Relaxed structures: Pm-3m SrTiO3(100) on Fm-3m RbF(100)

1 cell of SrTiO3(100) on 1 of RbF(100), with [001] along [011]; the film is strained by +1.3% and +1.3% in the plane and −0.5% along its normal. The learned potential PET-MAD placed the film on the substrate, for up to three pairs of terminations. DFT then relaxed up to 6 Å on each side of the interface, with the rest of the substrate held and the rest of the film rigid, and the same atoms of each slab alone.

The interface (7 F, 15 O, 7 Rb, 5 Sr and 5 Ti atoms), relaxed in r2SCAN+rVV10:
39
Lattice="3.9514 0 0 0 3.9514 0 0 0 50.4" pbc="T T F"
Rb 0 0.001 7.041
F 1.975 1.975 7.094
F 0.001 0.005 9.815
Rb 1.985 1.984 9.846
Rb 0 0 12.641
F 1.976 1.976 12.641
F 0 0 15.435
Rb 1.976 1.976 15.435
Rb 0 0 18.229
F 1.976 1.976 18.229
Rb 2.002 1.967 21.037
F 0.024 3.943 20.998
Rb 0.064 3.947 23.832
F 2.062 1.952 23.907
O 0.12 1.944 25.967
Ti 1.969 2.043 25.982
O 2.072 3.896 25.967
Sr 0.028 0.034 27.818
O 2.085 1.931 27.86
O 0.104 1.946 29.8
Ti 1.999 2.018 29.804
O 2.071 3.913 29.8
O 2.056 1.961 31.729
Sr 0.08 3.937 31.729
O 0.08 1.961 33.669
Ti 2.056 1.961 33.669
O 2.056 3.937 33.669
O 2.056 1.961 35.61
Sr 0.08 3.937 35.61
O 0.08 1.961 37.551
Ti 2.056 1.961 37.551
O 2.056 3.937 37.551
Sr 0.087 3.939 39.425
O 2.051 1.959 39.472
O 0.078 1.961 41.425
O 2.058 3.935 41.426
Ti 2.076 1.971 41.474
Sr 0.099 3.946 43.126
O 2.045 1.956 43.356

The strained slab of Pm-3m SrTiO3(100) alone (15 O, 5 Sr and 5 Ti atoms), relaxed in r2SCAN+rVV10:
25
Lattice="3.9514 0 0 0 3.9514 0 0 0 30.72" pbc="T T F"
O 0.148 1.923 6.663
Ti 1.984 2.037 6.737
O 2.099 3.873 6.663
Sr 0.044 0.025 8.453
O 2.092 1.93 8.566
O 0.113 1.943 10.51
Ti 1.998 2.022 10.521
O 2.079 3.909 10.51
O 2.061 1.96 12.437
Sr 0.085 3.936 12.437
O 0.085 1.96 14.378
Ti 2.061 1.96 14.378
O 2.061 3.936 14.378
O 2.061 1.96 16.319
Sr 0.085 3.936 16.319
O 0.085 1.96 18.26
Ti 2.061 1.96 18.26
O 2.061 3.936 18.26
Sr 0.092 3.938 20.133
O 2.057 1.958 20.18
O 0.083 1.961 22.134
O 2.063 3.934 22.135
Ti 2.081 1.97 22.182
Sr 0.104 3.945 23.835
O 2.05 1.955 24.065

The interface (7 F, 15 O, 7 Rb, 5 Sr and 5 Ti atoms), relaxed in r2SCAN+rVV10:
39
Lattice="3.9514 0 0 0 3.9514 0 0 0 50.4" pbc="T T F"
Rb 0 0.001 6.781
F 1.975 1.975 6.834
F 0.001 0.005 9.556
Rb 1.985 1.984 9.586
Rb 0 0 12.381
F 1.976 1.976 12.381
F 0 0 15.175
Rb 1.976 1.976 15.175
Rb 0 0 17.969
F 1.976 1.976 17.969
F 0.008 3.94 20.728
Rb 1.985 1.962 20.8
Rb 0.042 3.893 23.538
F 2.018 1.918 23.778
O 0.03 3.901 26.182
Sr 2.027 1.907 26.373
O 0.04 1.921 28.121
Ti 0.054 3.879 28.087
O 2.011 3.892 28.121
Sr 2.02 1.912 30.106
O 0.034 3.897 30.066
O 0.039 1.917 31.994
Ti 0.039 3.893 31.994
O 2.014 3.893 31.994
Sr 2.014 1.917 33.935
O 0.039 3.893 33.935
O 0.039 1.917 35.876
Ti 0.039 3.893 35.876
O 2.014 3.893 35.876
Sr 2.014 1.917 37.817
O 0.039 3.893 37.817
O 0.073 1.935 39.74
O 2.055 3.905 39.744
Ti 3.918 3.855 39.727
O 0.074 3.887 41.682
Sr 1.965 1.935 41.79
Ti 3.914 0.018 43.511
O 0.081 1.861 43.598
O 2.08 3.858 43.593

The strained slab of Pm-3m SrTiO3(100) alone (15 O, 5 Sr and 5 Ti atoms), relaxed in r2SCAN+rVV10:
25
Lattice="3.9514 0 0 0 3.9514 0 0 0 30.72" pbc="T T F"
O 0.031 3.882 6.651
Sr 2.025 1.922 6.882
Ti 0.055 3.901 8.539
O 0.037 1.909 8.585
O 2.009 3.887 8.585
O 0.035 3.886 10.533
Sr 2.022 1.919 10.586
O 0.041 1.915 12.46
Ti 0.041 3.891 12.46
O 2.017 3.891 12.46
Sr 2.017 1.915 14.4
O 0.041 3.891 14.4
O 0.041 1.915 16.341
Ti 0.041 3.891 16.341
O 2.017 3.891 16.341
Sr 2.017 1.915 18.282
O 0.041 3.891 18.282
O 0.076 1.933 20.205
O 2.058 3.904 20.21
Ti 3.92 3.854 20.193
O 0.076 3.886 22.148
Sr 1.967 1.934 22.256
Ti 3.917 0.016 23.977
O 0.084 1.86 24.063
O 2.082 3.856 24.059
